Relaxed point defects in As2O3 (P21)

Each is one defect in a periodic cell, named by the atoms that it adds and removes. Nearby atoms may have rearranged, and its site needn't be the most stable one. Unless it was free, the lattice is the bulk crystal's, which may come from another functional.

One interstitial Fe atom (As32FeO48, charge +2, atomic moments summing to 3.9 μB), loosely relaxed in r2SCAN+rVV10:
81
Lattice="-6.1242 0 -8.7242 8.2115 -9.0102 0.1352 -8.2115 -9.0102 -0.1352" pbc="T T T"
O -6.251 -16.6 -8.51
O -9.607 -13.679 -8.368
O -9.757 -9.167 -8.414
O -9.801 -4.661 -8.334
O -6.618 -12.147 -8.21
As -9.197 -10.865 -8.241
O -6.733 -7.792 -8.182
As -0.858 -6.402 -8.183
O -1.562 -9.147 -8.112
As -9.375 -6.382 -8.139
O -6.434 -3.371 -8.123
As -1.149 -10.875 -7.934
O -4.052 -4.32 -7.904
O -4.121 -8.462 -7.822
As -5.738 -5.023 -7.787
As -5.812 -13.658 -7.722
O -4.118 -13.099 -7.7
As -5.746 -9.202 -7.681
O -12.309 -9.089 -7.744
As 2.285 -9.101 -7.59
Fe -4.414 -2.251 -7.634
O -4.823 -2.524 -5.653
As -3.586 -11.411 -5.498
As -3.458 -15.937 -5.393
O -5.107 -7.521 -5.383
As -3.404 -6.962 -5.441
O -5.242 -12.072 -5.288
O 3.042 -7.441 -5.17
As -3.036 -2.329 -5.209
As -8.04 -5 -5.115
O -2.606 -12.841 -5.04
O 0.736 -12.288 -4.949
As -8.146 -9.497 -4.894
As 0.044 -9.49 -4.858
O -2.563 -8.455 -4.943
O -10.851 -8.409 -4.923
O -7.655 -7.784 -4.795
O -2.678 -3.987 -4.769
As 0.018 -5.031 -4.749
O -7.802 -12.307 -4.612
O 0.481 -7.783 -4.55
O -6.564 -5.525 -4.232
O -6.643 -10.052 -4.085
As 2.152 -11.712 -4.029
O 1.584 -10.042 -4.044
As -6.157 -7.252 -3.934
O 1.54 -5.535 -3.926
O -3.462 -15.076 -3.807
As -6.261 -11.788 -3.82
O -3.592 -10.674 -3.83
O -3.543 -6.263 -3.754
As 1.985 -7.252 -3.703
O -3.363 -1.663 -3.592
O -0.879 -14.058 -3.501
As -2.609 -13.558 -3.381
O -0.99 -9.83 -3.41
O -9.124 -9.584 -3.34
As -2.689 -9.231 -3.3
O -1.014 -5.325 -3.274
As -2.722 -4.816 -3.131
As 5.585 -9.085 -2.974
As -0.271 -15.715 -1.385
O -2.003 -15.321 -1.135
As -0.411 -11.419 -1.148
As -0.626 -7.134 -1.145
As -0.529 -2.578 -1.064
O -2.151 -10.886 -1.048
O -2.274 -6.455 -0.949
O -2.083 -1.83 -0.765
O 0.475 -14.26 -0.717
O 0.338 -5.647 -0.713
O 0.423 -9.934 -0.618
As -5.113 -8.641 -0.538
As 3.331 -4.268 -0.534
O 0.533 -1.232 -0.464
As 3.102 -13.098 -0.417
As 3.19 -8.594 -0.445
O 3.732 -6.879 -0.277
O -4.692 -11.483 -0.242
O 3.578 -11.379 -0.216
O -4.817 -6.932 -0.189

One interstitial Fe atom (As32FeO48, charge +4, atomic moments summing to 4 μB), loosely relaxed in r2SCAN+rVV10:
81
Lattice="-6.1242 0 -8.7242 8.2115 -9.0102 0.1352 -8.2115 -9.0102 -0.1352" pbc="T T T"
O -1.366 -9.202 -8.542
O -10.975 -7 -8.542
O -6.439 -3.121 -8.387
O -6.343 -16.531 -8.302
As -0.978 -10.939 -8.328
As -0.963 -6.44 -8.204
O -9.806 -4.7 -8.195
O -1.531 -4.713 -8.211
O -6.671 -12.185 -8.141
As -9.238 -10.955 -8.145
O -9.877 -9.266 -8.063
O -6.573 -7.89 -8.042
O -3.912 -8.624 -7.863
As -9.363 -6.399 -7.899
As 2 -9.214 -7.758
As -5.78 -13.652 -7.665
O -4.116 -13.009 -7.692
As -5.539 -9.312 -7.655
As -5.973 -4.656 -7.682
O -4.098 -4.235 -7.54
O -12.642 -9.136 -7.424
As -3.482 -3.14 -6.069
O -5.175 -2.57 -5.733
As -3.415 -11.502 -5.4
O -4.96 -7.491 -5.371
As -3.205 -7.13 -5.383
O -5.067 -12.177 -5.261
As -3.687 -15.524 -5.192
As -7.92 -9.462 -5.208
Fe 3.393 -9.453 -5.222
O -2.552 -16.892 -5.002
As -8.065 -5.076 -4.996
O -2.454 -12.925 -4.872
O -7.658 -12.249 -4.908
As -0.116 -9.518 -4.895
O -2.529 -8.71 -4.898
O -3.435 -4.42 -4.906
O -7.538 -7.757 -4.85
As -0.081 -4.886 -4.849
O 0.557 -12.312 -4.709
O 3.029 -7.606 -4.665
O 0.306 -7.796 -4.603
O 1.652 -10.003 -4.253
O -6.518 -10.043 -4.25
O -6.499 -5.521 -4.209
O -3.57 -1.117 -4.182
As 2.065 -11.781 -3.977
As -6.058 -7.256 -3.954
O 1.373 -5.531 -3.965
As -6.209 -11.779 -3.925
O -9.147 -9.721 -3.908
O -3.513 -10.825 -3.697
O -3.173 -6.573 -3.632
As -2.475 -17.921 -3.458
O -3.595 -14.905 -3.528
As 1.585 -7.214 -3.493
O -0.867 -14.291 -3.375
O -1.13 -4.789 -3.371
O -0.913 -9.915 -3.339
As -2.485 -13.529 -3.157
As -2.65 -9.361 -3.172
As -2.896 -4.882 -3.191
As -0.374 -2.434 -1.359
O -2.117 -2.107 -1.29
As -0.277 -15.761 -1.244
As -0.44 -11.439 -1.06
O -1.985 -15.234 -1.05
O -2.079 -10.69 -0.863
O -7.973 -9.839 -0.931
As -0.585 -7.083 -0.908
O -2.27 -6.537 -0.705
O 0.509 -14.293 -0.637
O 0.553 -10.037 -0.588
As 3.242 -8.635 -0.619
O 0.329 -5.571 -0.464
As 3.125 -13.201 -0.365
O -4.599 -11.484 -0.373
O 3.72 -6.924 -0.436
As 3.177 -4.179 -0.416
O 3.614 -11.477 -0.342
As -5.213 -8.696 -0.154

One interstitial Fe atom (As32FeO48, atomic moments summing to 2.1 μB), loosely relaxed in r2SCAN+rVV10:
81
Lattice="-6.1242 0 -8.7242 8.2115 -9.0102 0.1352 -8.2115 -9.0102 -0.1352" pbc="T T T"
O -9.671 -4.664 -8.496
O -9.761 -13.712 -8.396
O -9.766 -9.109 -8.423
As -9.244 -6.401 -8.326
O -6.672 -16.844 -8.171
O -1.551 -9.193 -8.225
O -6.636 -7.828 -8.194
O -6.633 -3.306 -8.151
O -6.568 -12.35 -8.119
As -1.07 -10.912 -8.075
As -9.351 -10.818 -8.106
As -1.096 -6.433 -8.143
O -12.294 -8.526 -7.902
O -3.989 -13.216 -7.728
O -4.084 -8.657 -7.744
O -4.073 -4.138 -7.68
As -5.671 -13.807 -7.622
As -5.764 -9.288 -7.638
As -5.743 -4.759 -7.611
As 2.498 -9.235 -7.482
Fe -8.958 -11.496 -6.02
As -3.494 -6.878 -5.55
As -3.533 -2.151 -5.528
As -3.474 -15.818 -5.429
As -3.429 -11.308 -5.421
O -5.102 -11.934 -5.346
O -5.124 -7.568 -5.344
O 3.079 -7.482 -5.173
O -5.072 -3.1 -5.164
O -2.371 -3.54 -5.127
O -7.585 -12.522 -4.972
O -10.766 -8.205 -4.963
O -7.714 -7.963 -5.011
As 0.001 -14.025 -4.91
As -8.326 -9.648 -4.896
O -2.503 -8.202 -4.863
As 0.226 -5.291 -4.922
O -2.534 -12.733 -4.831
As 0.111 -9.555 -4.804
O 0.509 -12.338 -4.626
O 0.576 -7.846 -4.497
O -6.729 -5.657 -4.255
O -6.768 -10.166 -4.054
O -3.611 -5.825 -4.069
As -6.326 -7.38 -4.001
As -6.202 -11.834 -3.915
O 1.577 -10.117 -3.931
O -3.634 -14.975 -3.822
O -3.605 -10.458 -3.826
O 1.593 -5.645 -3.825
O -3.515 -1.478 -3.84
As 1.984 -11.86 -3.687
As 2.099 -7.361 -3.653
O -0.998 -5.274 -3.604
As -2.593 -4.487 -3.511
O -1.015 -14.282 -3.421
O -1.004 -9.756 -3.384
O -9.215 -9.457 -3.314
As -2.646 -9.056 -3.264
As -2.657 -13.599 -3.233
As 5.477 -9.006 -3.067
As -0.405 -16.036 -1.067
As -0.362 -7.022 -1.079
O -2.042 -6.415 -1.057
O -2.072 -15.386 -0.987
As -0.476 -11.537 -1.019
As -0.41 -2.491 -1.04
O -2.071 -1.854 -0.934
O -2.129 -10.909 -0.836
As -5.094 -8.613 -0.639
O 0.508 -14.601 -0.521
As 3.168 -13.16 -0.492
O 0.459 -10.094 -0.536
As 3.125 -8.705 -0.466
O -4.593 -6.892 -0.525
O 0.489 -5.556 -0.511
O 0.518 -1.071 -0.491
O -4.64 -11.401 -0.362
O 3.593 -6.969 -0.367
As 3.121 -4.108 -0.421
O 3.607 -11.433 -0.292

One interstitial Fe atom (As32FeO48, charge -2, atomic moments summing to 2.1 μB), loosely relaxed in r2SCAN+rVV10:
81
Lattice="-6.1242 0 -8.7242 8.2115 -9.0102 0.1352 -8.2115 -9.0102 -0.1352" pbc="T T T"
As -9.25 -6.309 -8.422
O -1.567 -9.252 -8.313
O -6.122 -12.123 -8.205
As -1.118 -10.981 -8.153
O -9.639 -8.609 -8.219
O -6.548 -7.653 -8.162
O -6.632 -16.786 -8.126
As -1.19 -6.64 -8.121
O -1.765 -4.978 -8.065
O -6.688 -3.112 -8.024
O -12.258 -8.493 -7.875
As -8.983 -11.476 -7.771
O -4.049 -8.652 -7.785
As -5.599 -13.725 -7.674
O -3.842 -13.404 -7.744
As -5.766 -9.181 -7.711
O -4.177 -4.107 -7.611
As 2.529 -9.216 -7.469
As -5.872 -4.594 -7.411
Fe -9.705 -9.597 -6.606
As -3.127 -2.129 -5.756
As -3.515 -15.889 -5.465
As -3.495 -6.861 -5.505
As -3.391 -11.465 -5.376
O -5.187 -7.414 -5.375
O -5.509 -3.382 -5.431
O -5.09 -12.009 -5.327
O 3.062 -7.584 -5.226
O -2.382 -3.748 -5.173
O -10.696 -8.309 -5.127
As -8.099 -9.604 -4.978
As 0.004 -9.593 -4.864
O -2.653 -8.321 -4.867
As 0.127 -5.044 -4.93
O -2.617 -12.964 -4.791
O -7.656 -7.873 -4.757
As -0.038 -14.082 -4.727
O -7.623 -12.35 -4.726
O 0.489 -7.861 -4.735
O 0.213 -12.387 -4.299
O -6.594 -10.12 -4.059
O 1.503 -10.13 -4.108
O -3.593 -5.93 -3.969
O -6.776 -5.618 -3.956
O 1.562 -5.644 -3.995
O -3.453 -1.556 -3.998
As 1.971 -11.922 -3.85
As -6.147 -11.833 -3.851
As -6.211 -7.303 -3.871
O -3.674 -15.209 -3.787
O -3.511 -10.634 -3.77
As 1.946 -7.383 -3.789
O -1.01 -5.253 -3.555
As -2.637 -4.458 -3.558
O -9.132 -9.711 -3.472
O -1.132 -14.486 -3.319
O -1.006 -9.645 -3.328
As -2.763 -13.796 -3.17
As 5.588 -9.178 -3.186
As -2.703 -9.111 -3.239
O -2.079 -6.546 -1.15
As -0.414 -11.363 -1.086
As -0.317 -6.843 -1.061
As -0.437 -16.009 -1.036
As -0.396 -2.482 -0.981
O -2.085 -1.871 -0.989
O -2.098 -15.358 -0.891
O 0.465 -9.859 -0.67
O 0.452 -14.531 -0.571
As 3.126 -13.153 -0.629
O -2.007 -10.781 -0.579
As 3.091 -8.806 -0.557
O -4.659 -6.727 -0.604
As -4.918 -8.529 -0.529
O 3.609 -7.094 -0.537
O 0.271 -5.303 -0.455
O 0.502 -1.002 -0.512
O 3.512 -11.407 -0.356
As 3.07 -4.164 -0.293
O -4.433 -11.586 -0.074
O -3.473 -4.549 -0.124

One interstitial Fe atom (As32FeO48, charge -4), loosely relaxed in r2SCAN+rVV10:
81
Lattice="-6.1242 0 -8.7242 8.2115 -9.0102 0.1352 -8.2115 -9.0102 -0.1352" pbc="T T T"
As -9.27 -6.345 -8.434
O -6.181 -12.151 -8.295
O -1.549 -9.244 -8.291
As -1.088 -10.981 -8.189
O -9.762 -8.51 -8.174
O -6.515 -7.638 -8.176
O -6.72 -16.751 -8.12
O -6.695 -3.04 -8.081
As -1.212 -6.581 -8.042
O -1.826 -4.948 -7.964
O -12.359 -8.39 -7.902
O -3.834 -13.351 -7.837
As -8.996 -11.377 -7.83
As -5.579 -13.707 -7.737
As -5.775 -9.189 -7.709
O -4.034 -8.708 -7.735
O -4.22 -4.08 -7.615
As 2.466 -9.166 -7.463
As -5.927 -4.522 -7.419
Fe -9.795 -9.698 -6.661
As -3.008 -2.104 -5.659
O -5.595 -3.31 -5.562
As -3.539 -15.943 -5.499
As -3.271 -11.528 -5.483
O -5.007 -11.741 -5.396
O -5.221 -7.396 -5.402
As -3.515 -6.922 -5.445
As -8.205 -9.801 -5.193
O -10.733 -8.325 -5.187
O 3.033 -7.656 -5.242
O -2.317 -3.764 -5.066
O -7.762 -7.905 -4.98
O -2.728 -13.16 -4.941
As -0.131 -14.16 -4.769
As -0.109 -9.553 -4.795
O -2.788 -8.445 -4.814
O 0.479 -7.859 -4.817
As 0.282 -4.871 -4.788
O 0.133 -12.434 -4.404
O -7.449 -12.303 -4.311
O 1.407 -10.154 -4.117
As 1.88 -11.957 -3.953
As -6.4 -7.438 -3.982
O -6.862 -5.674 -4.03
O -3.545 -5.977 -3.915
O 1.649 -5.709 -3.934
O -3.453 -1.564 -3.896
O -3.701 -15.303 -3.79
O -3.049 -10.888 -3.792
As 1.93 -7.456 -3.813
As -5.769 -11.787 -3.622
O -9.133 -9.705 -3.494
O -0.935 -5.298 -3.499
As -2.563 -4.515 -3.478
O -1.192 -14.482 -3.311
O -5.988 -10.161 -3.329
As -2.856 -13.827 -3.249
O -0.967 -9.394 -3.186
As -2.76 -9.239 -3.177
As 5.63 -9.155 -3.178
As -0.404 -11.313 -1.17
O -2.103 -6.631 -1.169
As -0.314 -6.835 -1.081
As -0.523 -15.991 -1.043
As -0.376 -2.4 -1.043
O -2.088 -1.832 -1.038
O -2.143 -15.257 -0.827
As 3.18 -13.145 -0.698
O -1.976 -10.708 -0.721
O 0.526 -9.865 -0.664
O 0.47 -14.566 -0.608
O -4.694 -6.667 -0.637
As 3.1 -8.794 -0.518
As -5 -8.472 -0.545
O 0.205 -5.264 -0.476
O 0.446 -0.901 -0.522
O 3.547 -11.39 -0.404
O 3.581 -7.075 -0.444
As 3.045 -4.164 -0.288
O -4.452 -11.583 -0.199
O -3.441 -4.543 -0.155

One interstitial Fe atom (As32FeO48, charge -3, atomic moments summing to 1.2 μB), relaxed in r2SCAN+rVV10:
81
Lattice="-6.1242 0 -8.7242 8.2115 -9.0102 0.1352 -8.2115 -9.0102 -0.1352" pbc="T T T"
As -9.293 -6.588 -8.442
O -1.611 -9.601 -8.261
O -9.642 -8.869 -8.327
O -5.764 -11.649 -8.233
As -1.116 -11.33 -8.223
As -1.127 -6.948 -8.162
O -6.256 -16.173 -8.06
O -6.101 -7.15 -8.052
As -8.765 -11.846 -7.952
O -1.819 -5.347 -7.926
O -6.188 -2.582 -7.929
O -3.974 -13.58 -7.819
O -12.257 -8.68 -7.825
As -5.775 -13.351 -7.701
O -4.078 -8.953 -7.661
As -5.903 -8.878 -7.655
O -4.197 -4.456 -7.481
As 2.386 -8.853 -7.449
As -5.954 -4.247 -7.251
Fe -9.344 -9.978 -6.861
As -2.805 -2.156 -5.864
As -3.522 -6.843 -5.463
O -5.416 -3.285 -5.535
As -3.411 -11.399 -5.383
As -3.498 -15.835 -5.344
O -5.101 -11.97 -5.35
O -5.192 -7.453 -5.292
O 3.069 -7.536 -5.144
O -2.258 -3.831 -5.146
As -8.244 -9.572 -5.022
As 0.018 -9.583 -4.913
O -10.736 -8.177 -4.899
As 0.103 -5.101 -4.869
O -2.603 -8.253 -4.802
As -0.06 -14.115 -4.735
O -2.604 -12.854 -4.738
O -7.639 -12.405 -4.722
O 0.495 -7.867 -4.69
O -7.713 -7.83 -4.722
O 0.279 -12.398 -4.422
O -6.683 -10.101 -4.183
O 1.522 -10.147 -4.16
O -3.352 -1.627 -4.098
O -6.775 -5.601 -3.976
As 2.006 -11.913 -3.931
As -6.192 -11.783 -3.888
O -3.622 -5.886 -3.945
O 1.552 -5.659 -3.92
O -3.586 -10.54 -3.8
As -6.269 -7.323 -3.829
O -3.752 -15.035 -3.722
As 1.949 -7.385 -3.721
O -1.009 -5.289 -3.458
As -2.615 -4.441 -3.521
O -9.152 -9.675 -3.433
O -1.004 -9.723 -3.401
O -1.145 -14.396 -3.29
As -2.672 -9.103 -3.212
As -2.772 -13.675 -3.113
As 5.529 -9.253 -3.132
As -0.204 -11.089 -1.175
As -0.358 -15.654 -1.066
O -2.025 -6.795 -1.088
O -2.157 -15.594 -1.006
As -0.241 -6.471 -1.016
O -2.058 -2.198 -1.025
As -0.259 -2.188 -0.954
O -1.934 -11.21 -0.919
O -0.024 -13.94 -0.664
As 3.048 -13.43 -0.669
O 0.032 -9.367 -0.667
O -4.677 -7.012 -0.692
O -0.009 -0.438 -0.552
O 3.545 -11.697 -0.488
As -4.997 -8.793 -0.53
O 3.615 -7.423 -0.493
O -0.204 -4.817 -0.459
As 3.021 -9.11 -0.446
As 3.039 -4.515 -0.18
O -4.337 -11.981 -0.135
O -3.568 -4.839 -0.134

One interstitial Fe atom (As32FeO48, charge -1, atomic moments summing to 2.8 μB), loosely relaxed in r2SCAN+rVV10:
81
Lattice="-6.1242 0 -8.7242 8.2115 -9.0102 0.1352 -8.2115 -9.0102 -0.1352" pbc="T T T"
O -9.672 -4.692 -8.532
As -8.716 -11.894 -8.286
O -5.828 -11.924 -8.293
As -9.29 -6.455 -8.296
O -6.735 -16.645 -8.21
O -4.249 -3.566 -8.202
O -1.617 -9.323 -8.052
O -9.845 -8.916 -8.073
O -6.555 -7.592 -8.129
As -1.229 -6.57 -8.126
O -6.813 -3.234 -8.104
As -1.14 -11.037 -7.966
O -2.142 -5.06 -7.98
O -12.427 -8.509 -7.83
O -4.066 -8.544 -7.752
As -5.743 -13.603 -7.675
As -5.764 -9.139 -7.721
As -5.665 -4.524 -7.692
O -3.953 -13.577 -7.554
As 2.33 -9.102 -7.49
Fe -9.626 -10.3 -6.797
O -4.935 -2.622 -5.57
As -3.429 -15.881 -5.391
As -3.579 -11.377 -5.421
As -3.517 -6.992 -5.41
As -3.142 -2.334 -5.406
O -5.164 -16.325 -5.297
O -5.162 -7.69 -5.276
O -5.201 -12.118 -5.209
As 0.145 -13.984 -4.957
As -8.351 -9.537 -4.977
O -2.548 -12.756 -4.945
O -10.915 -8.382 -4.899
O -2.549 -8.389 -4.854
O -7.78 -7.838 -4.934
O -2.678 -3.982 -4.917
O 0.751 -12.302 -4.819
As 0.145 -9.543 -4.825
As 0.022 -5.121 -4.803
O -7.816 -12.386 -4.736
O 0.54 -7.825 -4.502
O -6.778 -10.091 -4.307
O -6.611 -5.626 -4.265
As -6.364 -11.781 -3.861
As 2.235 -11.755 -3.94
O 1.63 -10.068 -3.93
As -6.337 -7.371 -3.939
O -3.454 -15.023 -3.786
O -3.618 -10.599 -3.779
O -3.646 -6.192 -3.777
O 1.489 -5.553 -3.84
As 2.034 -7.248 -3.663
O -3.381 -1.705 -3.706
O -0.877 -14.087 -3.455
O -0.969 -9.855 -3.421
O -1.071 -5.332 -3.377
As -2.581 -13.536 -3.298
O -9.166 -9.562 -3.349
As -2.756 -4.738 -3.253
As -2.637 -9.207 -3.227
As 5.51 -9.167 -2.985
As -0.076 -11.266 -1.223
As -0.545 -15.81 -1.087
As -0.374 -6.901 -1.074
O -2.116 -6.506 -1.061
As -0.535 -2.434 -1.006
O -2.176 -15.101 -0.881
O -1.758 -10.86 -0.865
O -2.235 -1.889 -0.91
O -4.105 -11.794 -0.658
O 0.53 -9.66 -0.738
O 0.397 -14.386 -0.59
O 3.718 -7.217 -0.6
O 0.36 -5.349 -0.577
As 3.121 -4.224 -0.617
O -4.662 -6.873 -0.502
O 0.317 -0.952 -0.489
As 3.085 -13.263 -0.378
As 3.143 -8.892 -0.445
As -5.039 -8.661 -0.433
O 3.458 -11.521 -0.077

One interstitial Fe atom (As32FeO48, charge +1, atomic moments summing to 2.9 μB), loosely relaxed in r2SCAN+rVV10:
81
Lattice="-6.1242 0 -8.7242 8.2115 -9.0102 0.1352 -8.2115 -9.0102 -0.1352" pbc="T T T"
O -9.683 -13.691 -8.396
O -9.739 -9.196 -8.407
O -6.411 -16.615 -8.293
As -9.182 -10.906 -8.254
O -9.754 -4.683 -8.335
O -6.591 -12.177 -8.222
O -1.502 -9.172 -8.247
O -6.579 -7.714 -8.202
As -9.284 -6.397 -8.187
O -6.539 -3.17 -8.193
As -1.059 -10.906 -8.098
As -0.967 -6.417 -8.13
O -4.068 -4.031 -7.898
O -12.27 -8.934 -7.84
As -5.783 -13.688 -7.718
O -4.085 -13.143 -7.745
As -5.732 -9.202 -7.68
O -4.046 -8.621 -7.741
As -5.753 -4.714 -7.729
As 2.335 -9.187 -7.605
Fe -3.755 -1.984 -7.426
As -3.473 -11.446 -5.463
As -3.497 -15.973 -5.445
O -5.173 -12.003 -5.367
O -5.163 -7.419 -5.373
As -3.452 -6.894 -5.429
O 3.027 -7.548 -5.235
As -3.563 -2.441 -5.184
As -8.139 -9.551 -4.981
O -10.831 -8.411 -5.009
O -5.178 -3.177 -5.015
O -2.618 -12.927 -4.935
As 0.01 -9.536 -4.865
O -2.635 -8.398 -4.918
As 0.056 -14.058 -4.834
O -7.695 -7.828 -4.768
As 0.036 -5.034 -4.829
O -2.544 -3.821 -4.759
O -7.716 -12.329 -4.741
O 0.473 -7.817 -4.675
O 0.418 -12.332 -4.539
O -6.651 -10.082 -4.112
O -6.697 -5.572 -4.052
O 1.527 -10.07 -4.04
O 1.555 -5.579 -4.03
As -6.212 -11.806 -3.896
As -6.209 -7.288 -3.897
O -3.627 -15.156 -3.826
O -3.551 -10.671 -3.816
As 1.958 -7.309 -3.784
O -3.541 -6.142 -3.773
As 1.838 -11.775 -3.584
O -3.596 -1.583 -3.615
O -9.194 -9.768 -3.515
O -1.048 -14.343 -3.418
O -1.007 -9.72 -3.372
As -2.72 -13.708 -3.305
As -2.717 -9.185 -3.281
O -0.969 -5.28 -3.323
As -2.661 -4.715 -3.165
As 5.571 -9.124 -3.068
As -0.347 -15.862 -1.234
As -0.437 -2.458 -1.152
O -2.074 -15.4 -1.06
As -0.38 -11.417 -1.143
As -0.453 -6.971 -1.123
O -2.068 -10.821 -1.032
O -2.147 -6.404 -0.974
O -2.112 -1.891 -1.007
O 0.432 -14.362 -0.684
O 0.488 -9.952 -0.604
As -5.045 -8.636 -0.618
O 0.412 -5.457 -0.624
As 3.262 -4.244 -0.569
O 0.387 -0.943 -0.649
O -4.567 -11.476 -0.459
As 3.17 -8.636 -0.456
As 3.15 -13.151 -0.448
O 3.592 -11.424 -0.264
O -4.684 -6.928 -0.31
O 3.64 -6.907 -0.247

One interstitial Fe atom (As32FeO48, charge +3, atomic moments summing to 4.8 μB), loosely relaxed in r2SCAN+rVV10:
81
Lattice="-6.1242 0 -8.7242 8.2115 -9.0102 0.1352 -8.2115 -9.0102 -0.1352" pbc="T T T"
O -5.866 -16.422 -8.449
O -9.515 -13.698 -8.436
O -9.739 -9.184 -8.399
O -9.821 -4.655 -8.317
O -6.555 -11.974 -8.156
As -9.193 -10.878 -8.212
O -6.736 -7.716 -8.182
As -0.829 -6.45 -8.168
O -6.216 -3.359 -8.199
O -1.572 -9.145 -8.138
As -9.371 -6.37 -8.121
As -1.181 -10.877 -7.925
O -4 -4.42 -7.896
O -4.128 -8.433 -7.837
As -5.711 -5.088 -7.835
Fe -4.478 -2.338 -7.769
As -5.88 -13.56 -7.702
O -4.139 -13.154 -7.661
As -5.77 -9.149 -7.694
O -12.257 -9.182 -7.622
As 2.365 -8.865 -7.392
O -4.776 -2.437 -5.836
As -3.613 -11.407 -5.478
As -3.394 -6.994 -5.465
O -5.162 -16.445 -5.351
As -3.43 -15.914 -5.391
O -5.108 -7.53 -5.423
O -5.265 -12.076 -5.279
As -2.975 -2.317 -5.268
As -8.013 -5.086 -5.128
O -2.609 -12.83 -5.034
O 0.762 -12.357 -5.031
As 0.008 -9.536 -4.867
O -2.576 -8.493 -4.946
O -10.831 -8.38 -4.894
As -8.169 -9.517 -4.815
O -7.633 -7.819 -4.757
As -0.025 -5.045 -4.757
O -2.781 -3.998 -4.831
O -7.816 -12.33 -4.634
O 0.478 -7.833 -4.594
O -6.547 -5.561 -4.21
As 2.174 -11.753 -4.146
O 1.569 -10.11 -4.078
O -6.684 -10.096 -3.989
As -6.11 -7.291 -3.936
O 1.491 -5.572 -3.93
O -3.483 -15.064 -3.805
As -6.283 -11.841 -3.808
O -3.617 -10.681 -3.804
O -3.542 -6.285 -3.783
As 1.967 -7.279 -3.741
O -3.368 -1.671 -3.666
O -0.867 -14.091 -3.527
As -2.587 -13.561 -3.392
O -1.007 -9.854 -3.412
O -9.153 -9.537 -3.251
As -2.708 -9.236 -3.289
O -1.058 -5.265 -3.274
As -2.785 -4.804 -3.171
As 5.536 -9.09 -2.964
As -0.189 -15.654 -1.365
As -0.672 -7.12 -1.172
O -1.961 -15.573 -1.11
As -0.415 -11.355 -1.147
As -0.507 -2.452 -1.106
O -2.205 -10.922 -1.039
O -2.296 -6.404 -0.945
O 0.359 -5.648 -0.776
O -2.119 -1.896 -0.777
O 0.286 -14.074 -0.741
O 0.351 -9.821 -0.665
As -5.118 -8.651 -0.476
As 3.174 -8.579 -0.459
As 3.375 -4.337 -0.546
As 3.066 -13.108 -0.385
O 3.741 -6.859 -0.256
O 0.503 -1.173 -0.28
O 3.528 -11.38 -0.179
O -4.781 -11.525 -0.149
O -4.824 -6.949 -0.142
